Relaxed structures: P42/mnm GeO2(100) on R-3m GeSb2Te4(0001)

5 cells of GeO2(100) on 4 of GeSb2Te4(0001), with [010] along [1-210]; the film is strained by +2.6% and −3.2% in the plane and +0.4% along its normal. The learned potential PET-MAD placed the film on the substrate, for up to three pairs of terminations. DFT then relaxed up to 6 Å on each side of the interface, with the rest of the substrate held and the rest of the film rigid, and the same atoms of each slab alone.

The interface (48 Ge, 80 O, 16 Sb and 32 Te atoms), relaxed in r2SCAN+rVV10:
176
Lattice="4.2598 0 0 0 14.7565 0 0 0 60.48" pbc="T T F"
Te 0.002 2.46 7.79
Te 2.132 6.149 7.79
Te 0.002 9.838 7.79
Te 2.132 13.527 7.79
Sb 2.136 1.232 9.489
Sb 0.006 4.921 9.489
Sb 2.136 8.61 9.489
Sb 0.006 12.299 9.489
Te 0.001 0.002 11.499
Te 2.131 3.692 11.499
Te 0.001 7.381 11.499
Te 2.131 11.07 11.499
Ge 0 2.459 13.156
Ge 2.13 6.149 13.156
Ge 0 9.838 13.156
Ge 2.13 13.527 13.156
Te 2.13 1.23 14.845
Te 0 4.919 14.845
Te 2.13 8.608 14.845
Te 0 12.297 14.845
Sb 0 0 16.853
Sb 2.13 3.689 16.853
Sb 0 7.378 16.853
Sb 2.13 11.067 16.853
Te 0 2.459 18.553
Te 2.13 6.149 18.553
Te 0 9.838 18.553
Te 2.13 13.527 18.553
Te 2.13 1.23 21.508
Te 0 4.919 21.508
Te 2.13 8.608 21.508
Te 0 12.297 21.508
Sb 0 0 23.208
Sb 2.13 3.689 23.208
Sb 0 7.378 23.208
Sb 2.13 11.067 23.208
Te 0 2.459 25.217
Te 2.13 6.149 25.217
Te 0 9.838 25.217
Te 2.13 13.527 25.217
Ge 2.13 1.23 26.906
Ge 0 4.919 26.906
Ge 2.13 8.608 26.906
Ge 0 12.297 26.906
Te 2.141 3.68 28.565
Te 4.253 7.364 28.593
Te 2.136 11.051 28.579
Te 4.256 14.741 28.603
Sb 4.252 2.474 30.562
Sb 2.142 6.152 30.644
Sb 4.248 9.852 30.593
Sb 2.144 13.513 30.624
Te 2.15 1.224 32.242
Te 4.247 4.912 32.342
Te 2.141 8.599 32.283
Te 4.25 12.272 32.34
O 1.761 1.24 35.322
O 1.795 4.183 35.278
O 1.785 7.136 35.276
O 1.787 10.098 35.276
O 1.797 13.053 35.279
Ge 2.326 5.664 36.236
Ge 2.325 8.617 36.236
Ge 2.326 11.571 36.236
Ge 2.324 2.719 36.256
Ge 2.325 14.518 36.256
O 3.398 1.242 37.011
O 3.395 4.192 37.011
O 3.396 7.144 37.004
O 3.394 10.093 37.005
O 3.395 13.045 37.009
O 1.186 2.719 37.667
O 1.188 5.666 37.653
O 1.188 8.619 37.652
O 1.187 11.57 37.654
O 1.188 14.518 37.667
Ge 0.278 1.24 38.466
Ge 0.278 4.194 38.464
Ge 0.28 7.144 38.457
Ge 0.279 10.093 38.458
Ge 0.278 13.044 38.463
O 3.677 2.717 39.288
O 3.68 5.67 39.286
O 3.678 8.618 39.283
O 3.68 11.569 39.286
O 3.677 14.521 39.289
O 1.553 1.242 39.834
O 1.553 4.194 39.833
O 1.555 7.144 39.829
O 1.554 10.095 39.83
O 1.553 13.045 39.832
Ge 2.407 2.716 40.665
Ge 2.407 5.667 40.665
Ge 2.407 8.619 40.665
Ge 2.407 11.57 40.665
Ge 2.407 14.521 40.665
O 3.247 1.245 41.517
O 3.247 4.196 41.517
O 3.247 7.147 41.517
O 3.247 10.098 41.517
O 3.247 13.05 41.517
O 1.117 2.721 42.023
O 1.117 5.672 42.023
O 1.117 8.623 42.023
O 1.117 11.575 42.023
O 1.117 14.526 42.023
Ge 0.277 1.24 42.873
Ge 0.277 4.191 42.873
Ge 0.277 7.143 42.873
Ge 0.277 10.094 42.873
Ge 0.277 13.045 42.873
O 3.697 2.713 43.724
O 3.697 5.665 43.724
O 3.697 8.616 43.724
O 3.697 11.567 43.724
O 3.697 14.518 43.724
O 1.566 1.238 44.232
O 1.566 4.189 44.232
O 1.566 7.141 44.232
O 1.566 10.092 44.232
O 1.566 13.043 44.232
Ge 2.407 2.716 45.081
Ge 2.407 5.667 45.081
Ge 2.407 8.619 45.081
Ge 2.407 11.57 45.081
Ge 2.407 14.521 45.081
O 3.247 1.245 45.933
O 3.247 4.196 45.933
O 3.247 7.147 45.933
O 3.247 10.098 45.933
O 3.247 13.05 45.933
O 1.117 2.721 46.439
O 1.117 5.672 46.439
O 1.117 8.623 46.439
O 1.117 11.575 46.439
O 1.117 14.526 46.439
Ge 0.277 1.24 47.289
Ge 0.277 4.191 47.289
Ge 0.277 7.143 47.289
Ge 0.277 10.094 47.289
Ge 0.277 13.045 47.289
O 3.683 2.717 48.124
O 3.683 5.668 48.124
O 3.683 8.62 48.124
O 3.683 11.571 48.124
O 3.683 14.522 48.124
O 1.554 1.242 48.666
O 1.554 4.193 48.666
O 1.554 7.144 48.666
O 1.554 10.095 48.666
O 1.554 13.047 48.666
Ge 2.41 2.716 49.495
Ge 2.41 5.667 49.495
Ge 2.41 8.619 49.495
Ge 2.41 11.57 49.495
Ge 2.41 14.521 49.495
O 3.323 1.241 50.295
O 3.323 4.192 50.295
O 3.323 7.143 50.295
O 3.323 10.095 50.295
O 3.323 13.046 50.295
O 1.268 2.717 50.944
O 1.268 5.668 50.944
O 1.268 8.62 50.944
O 1.268 11.571 50.944
O 1.268 14.522 50.944
Ge 0.195 1.237 51.718
Ge 0.195 4.188 51.718
Ge 0.195 7.139 51.718
Ge 0.195 10.091 51.718
Ge 0.195 13.042 51.718
O 3.93 2.712 52.674
O 3.93 5.664 52.674
O 3.93 8.615 52.674
O 3.93 11.566 52.674
O 3.93 14.518 52.674

The strained slab of P42/mnm GeO2(100) alone (40 Ge and 80 O atoms), relaxed in r2SCAN+rVV10:
120
Lattice="4.2598 0 0 0 14.7565 0 0 0 30.72" pbc="T T F"
O 1.793 1.24 6.664
O 1.792 4.191 6.665
O 1.794 7.143 6.663
O 1.793 10.094 6.664
O 1.794 13.045 6.663
Ge 2.318 2.716 7.619
Ge 2.318 5.666 7.619
Ge 2.318 8.618 7.619
Ge 2.318 11.569 7.619
Ge 2.318 14.521 7.619
O 3.392 1.244 8.393
O 3.392 4.196 8.394
O 3.391 7.147 8.394
O 3.392 10.098 8.394
O 3.392 13.05 8.394
O 1.187 2.721 9.043
O 1.187 5.671 9.043
O 1.188 8.623 9.043
O 1.188 11.574 9.043
O 1.187 14.525 9.043
Ge 0.276 1.244 9.841
Ge 0.275 4.195 9.843
Ge 0.275 7.147 9.842
Ge 0.275 10.098 9.843
Ge 0.275 13.049 9.842
O 3.68 2.72 10.673
O 3.679 5.672 10.672
O 3.68 8.624 10.673
O 3.681 11.575 10.673
O 3.68 14.527 10.672
O 1.55 1.244 11.213
O 1.55 4.195 11.214
O 1.55 7.147 11.214
O 1.549 10.098 11.215
O 1.549 13.049 11.214
Ge 2.403 2.718 12.048
Ge 2.403 5.67 12.048
Ge 2.403 8.621 12.048
Ge 2.403 11.572 12.048
Ge 2.403 14.524 12.048
O 3.243 1.247 12.9
O 3.243 4.198 12.9
O 3.243 7.149 12.9
O 3.243 10.101 12.9
O 3.243 13.052 12.9
O 1.113 2.723 13.406
O 1.113 5.674 13.406
O 1.113 8.626 13.406
O 1.113 11.577 13.406
O 1.113 14.528 13.406
Ge 0.273 1.242 14.256
Ge 0.273 4.194 14.256
Ge 0.273 7.145 14.256
Ge 0.273 10.096 14.256
Ge 0.273 13.047 14.256
O 3.693 2.716 15.107
O 3.693 5.667 15.107
O 3.693 8.618 15.107
O 3.693 11.569 15.107
O 3.693 14.521 15.107
O 1.562 1.24 15.615
O 1.562 4.192 15.615
O 1.562 7.143 15.615
O 1.562 10.094 15.615
O 1.562 13.046 15.615
Ge 2.403 2.718 16.464
Ge 2.403 5.67 16.464
Ge 2.403 8.621 16.464
Ge 2.403 11.572 16.464
Ge 2.403 14.524 16.464
O 3.243 1.247 17.316
O 3.243 4.198 17.316
O 3.243 7.149 17.316
O 3.243 10.101 17.316
O 3.243 13.052 17.316
O 1.113 2.723 17.822
O 1.113 5.674 17.822
O 1.113 8.626 17.822
O 1.113 11.577 17.822
O 1.113 14.528 17.822
Ge 0.273 1.242 18.673
Ge 0.273 4.194 18.673
Ge 0.273 7.145 18.673
Ge 0.273 10.096 18.673
Ge 0.273 13.047 18.673
O 3.679 2.719 19.507
O 3.679 5.67 19.507
O 3.679 8.622 19.507
O 3.679 11.573 19.507
O 3.679 14.524 19.507
O 1.55 1.244 20.049
O 1.55 4.195 20.049
O 1.55 7.146 20.049
O 1.55 10.098 20.049
O 1.55 13.049 20.049
Ge 2.406 2.718 20.878
Ge 2.406 5.67 20.878
Ge 2.406 8.621 20.878
Ge 2.406 11.572 20.878
Ge 2.406 14.523 20.878
O 3.319 1.243 21.678
O 3.319 4.194 21.678
O 3.319 7.146 21.678
O 3.319 10.097 21.678
O 3.319 13.048 21.678
O 1.264 2.719 22.327
O 1.264 5.671 22.327
O 1.264 8.622 22.327
O 1.264 11.573 22.327
O 1.264 14.525 22.327
Ge 0.19 1.239 23.102
Ge 0.19 4.19 23.102
Ge 0.19 7.142 23.102
Ge 0.19 10.093 23.102
Ge 0.19 13.044 23.102
O 3.926 2.715 24.057
O 3.926 5.666 24.057
O 3.926 8.617 24.057
O 3.926 11.569 24.057
O 3.926 14.52 24.057
